Relaxed surfaces of SnAuAg2 (Pmmn)

Miller indices refer to the conventional cell with roughly a = 5.9 Å, b = 4.8 Å, c = 5.2 Å. A slab's termination, or an adsorbate's site, needn't be the most stable one. Unless it was free, the lattice is the bulk crystal's, which may come from another functional.

A (010) slab (8 Ag, 4 Au and 4 Sn atoms), relaxed in RPBE:
16
Lattice="5.4053 0 0 0 6.0487 0 0 0 21.827" pbc="T T F"
Ag 1.92 0.015 7.175
Au 4.52 1.512 7.234
Ag 1.92 3.009 7.175
Sn 4.64 4.537 7.201
Sn 0.814 1.512 9.593
Ag 3.534 3.066 9.711
Au 0.825 4.537 9.707
Ag 3.534 6.007 9.711
Ag 1.872 0.042 12.116
Au 4.58 1.512 12.12
Ag 1.872 2.983 12.116
Sn 4.592 4.537 12.234
Sn 0.765 1.512 14.626
Au 0.885 4.537 14.593
Ag 3.486 3.04 14.652
Ag 3.486 6.034 14.652

A (010) slab with S added as an adsorbate (16 Ag, 8 Au, 1 S and 8 Sn atoms), relaxed in RPBE with the first 16 atoms held:
33
Lattice="5.4053 6.0487 0 -5.4053 6.0487 0 0 0 21.827" pbc="T T F"
Ag 1.92 3.009 5.925
Ag -3.486 6.064 5.925
Ag 1.92 6.064 5.925
Ag 1.92 9.058 5.925
Au -0.885 1.512 5.984
Sn -0.765 4.537 5.951
Au -0.885 7.561 5.984
Sn -0.765 10.585 5.951
Sn 0.814 1.512 8.343
Sn 0.814 7.561 8.343
Ag -1.872 3.066 8.461
Au 0.825 4.537 8.457
Ag -1.872 6.007 8.461
Ag 3.534 6.007 8.461
Ag -1.872 9.115 8.461
Au 0.825 10.585 8.457
Ag 1.851 3.006 10.839
Ag -3.554 6.067 10.839
Ag 1.919 6.111 10.902
Au -0.872 7.561 10.867
Ag 1.919 9.011 10.902
Au -0.769 1.512 11.004
Sn -0.86 4.552 11.026
Sn -0.86 10.57 11.026
Au 0.938 4.521 13.275
Au 0.938 10.6 13.275
Sn 0.687 7.561 13.356
Sn 0.959 1.512 13.549
Ag -1.933 3.157 13.53
Ag 3.472 5.916 13.53
Ag -1.886 6.063 13.469
Ag -1.886 9.059 13.469
S -0.956 1.512 15.168

A (010) slab with S added as an adsorbate (16 Ag, 8 Au, 1 S and 8 Sn atoms), relaxed in RPBE with the first 16 atoms held:
33
Lattice="5.4053 6.0487 0 -5.4053 6.0487 0 0 0 21.827" pbc="T T F"
Ag 1.92 3.009 5.925
Ag -3.486 6.064 5.925
Ag 1.92 6.064 5.925
Ag 1.92 9.058 5.925
Au -0.885 1.512 5.984
Sn -0.765 4.537 5.951
Au -0.885 7.561 5.984
Sn -0.765 10.585 5.951
Sn 0.814 1.512 8.343
Sn 0.814 7.561 8.343
Ag -1.872 3.066 8.461
Au 0.825 4.537 8.457
Ag -1.872 6.007 8.461
Ag 3.534 6.007 8.461
Ag -1.872 9.115 8.461
Au 0.825 10.585 8.457
Ag -3.472 6.095 10.838
Ag 1.933 9.025 10.837
Au -0.844 1.436 10.933
Ag 1.858 2.987 10.92
Ag 1.858 6.084 10.92
Au -0.844 7.635 10.933
Sn -0.758 4.535 11.025
Sn -0.77 10.584 10.983
Au 1.024 10.585 13.262
Sn 0.839 1.46 13.384
Ag -1.882 3.03 13.438
Ag -1.882 6.042 13.438
Sn 0.84 7.611 13.385
Au 0.641 4.534 13.519
Ag 3.629 6.143 13.504
Ag -1.774 8.976 13.502
S 2.523 4.534 15.049

A (010) slab with S added as an adsorbate (16 Ag, 8 Au, 1 S and 8 Sn atoms), relaxed in RPBE with the first 16 atoms held:
33
Lattice="5.4053 6.0487 0 -5.4053 6.0487 0 0 0 21.827" pbc="T T F"
Ag 1.92 3.009 5.925
Ag -3.486 6.064 5.925
Ag 1.92 6.064 5.925
Ag 1.92 9.058 5.925
Au -0.885 1.512 5.984
Sn -0.765 4.537 5.951
Au -0.885 7.561 5.984
Sn -0.765 10.585 5.951
Sn 0.814 1.512 8.343
Sn 0.814 7.561 8.343
Ag -1.872 3.066 8.461
Au 0.825 4.537 8.457
Ag -1.872 6.007 8.461
Ag 3.534 6.007 8.461
Ag -1.872 9.115 8.461
Au 0.825 10.585 8.457
Ag 1.902 3.057 10.79
Au -0.857 1.472 10.933
Sn -0.844 4.526 10.923
Ag -3.568 6.092 10.913
Ag 1.883 6.075 10.933
Au -0.829 7.534 10.862
Ag 1.843 9.062 10.938
Sn -0.795 10.575 10.982
Sn 0.794 1.574 13.364
Ag -1.872 2.992 13.35
Au 0.739 4.446 13.401
Ag -1.956 5.98 13.377
Sn 0.665 7.437 13.406
Ag -1.981 8.991 13.354
Au 0.938 10.256 13.511
Ag 3.196 5.962 13.555
S -0.134 11.906 14.985
